Relaxed structures: Fm-3m Ag(110) on R-3m RbSmS2(10-14)

3 cells of Ag(110) on 1 of RbSmS2(10-14), with [001] along [1-210]; the film is strained by +4.0% and +1.4% in the plane and −1.5% along its normal. The learned potential PET-MAD placed the film on the substrate, for up to three pairs of terminations. DFT then relaxed up to 6 Å on each side of the interface, with the rest of the substrate held and the rest of the film rigid, and the same atoms of each slab alone.

The interface (24 Ag, 6 Rb, 12 S and 6 Sm atoms), relaxed in r2SCAN+rVV10:
48
Lattice="4.1383 0 0 0 9.0048 0 0 0 40.96" pbc="T T F"
S 0.002 2.267 6.825
Rb 2.074 8.538 6.805
Sm 2.068 3.978 7.246
S 0.002 5.889 7.241
S 2.07 4.085 9.873
Rb 0.001 1.409 9.98
Sm 4.138 5.984 9.989
S 2.069 7.82 10.206
S 0 5.892 12.757
Rb 2.069 3.299 12.97
Sm 2.069 7.802 12.97
S 0 0.707 13.184
S 2.069 7.793 15.795
Sm 0 0.699 16.008
Rb 0 5.201 16.008
S 2.069 2.609 16.222
S 0 0.662 18.813
Sm 2.069 2.573 19.031
Rb 2.069 7.07 19.023
S 0 4.473 19.277
S 2.069 2.532 21.819
Rb 4.138 8.991 22.038
Sm 4.138 4.45 22.079
S 2.069 6.344 22.188
Ag 2.068 2.308 24.384
Ag 2.068 5.342 24.524
Ag 2.068 8.242 24.59
Ag 4.138 0.811 25.733
Ag 4.138 3.794 25.686
Ag 4.138 6.774 25.846
Ag 2.068 2.284 27.168
Ag 2.068 5.255 27.248
Ag 2.068 8.292 27.286
Ag 4.138 0.798 28.63
Ag 4.138 3.753 28.627
Ag 4.138 6.769 28.663
Ag 2.068 2.271 30.057
Ag 2.068 5.273 30.057
Ag 2.068 8.274 30.057
Ag 4.138 0.773 31.447
Ag 4.138 3.775 31.447
Ag 4.138 6.777 31.447
Ag 2.067 2.271 32.94
Ag 2.067 5.273 32.94
Ag 2.067 8.275 32.94
Ag 4.134 0.77 34.204
Ag 4.134 3.771 34.204
Ag 4.134 6.773 34.204

The slab of R-3m RbSmS2(10-14) alone (6 Rb, 12 S and 6 Sm atoms), relaxed in r2SCAN+rVV10:
24
Lattice="4.1383 0 0 0 9.0048 0 0 0 28.8" pbc="T T F"
S 0.002 2.267 6.731
Rb 2.074 8.538 6.711
S 0.002 5.889 7.147
Sm 2.068 3.978 7.152
S 2.07 4.085 9.779
Rb 0.001 1.409 9.886
Sm 4.138 5.984 9.896
S 2.069 7.82 10.113
S 0 5.892 12.664
Rb 2.069 3.299 12.877
Sm 2.069 7.802 12.877
S 0 0.707 13.091
S 2.069 7.793 15.701
Sm 0 0.699 15.915
Rb 0 5.201 15.915
S 2.069 2.609 16.128
S 0.001 0.657 18.755
Rb 2.069 7.106 18.938
Sm 2.07 2.534 18.964
S 0.001 4.484 19.075
S 2.071 2.643 21.768
Sm 0.002 4.594 21.757
S 2.071 6.366 22.144
Rb 0.003 0.021 22.181

The strained slab of Fm-3m Ag(110) alone (24 Ag atoms), relaxed in r2SCAN+rVV10:
24
Lattice="4.1383 0 0 0 9.0048 0 0 0 23.04" pbc="T T F"
Ag 2.067 2.278 6.643
Ag 2.067 5.281 6.643
Ag 2.067 8.279 6.642
Ag 4.137 0.776 7.904
Ag 4.136 3.778 7.905
Ag 4.137 6.779 7.906
Ag 2.068 2.274 9.399
Ag 2.068 5.275 9.398
Ag 2.068 8.278 9.398
Ag 4.137 0.771 10.783
Ag 4.137 3.773 10.783
Ag 4.137 6.774 10.783
Ag 2.069 2.27 12.236
Ag 2.069 5.272 12.236
Ag 2.069 8.274 12.236
Ag 4.138 0.773 13.625
Ag 4.138 3.774 13.625
Ag 4.138 6.776 13.625
Ag 2.067 2.271 15.119
Ag 2.067 5.272 15.119
Ag 2.067 8.274 15.119
Ag 4.134 0.769 16.383
Ag 4.134 3.771 16.383
Ag 4.134 6.772 16.383
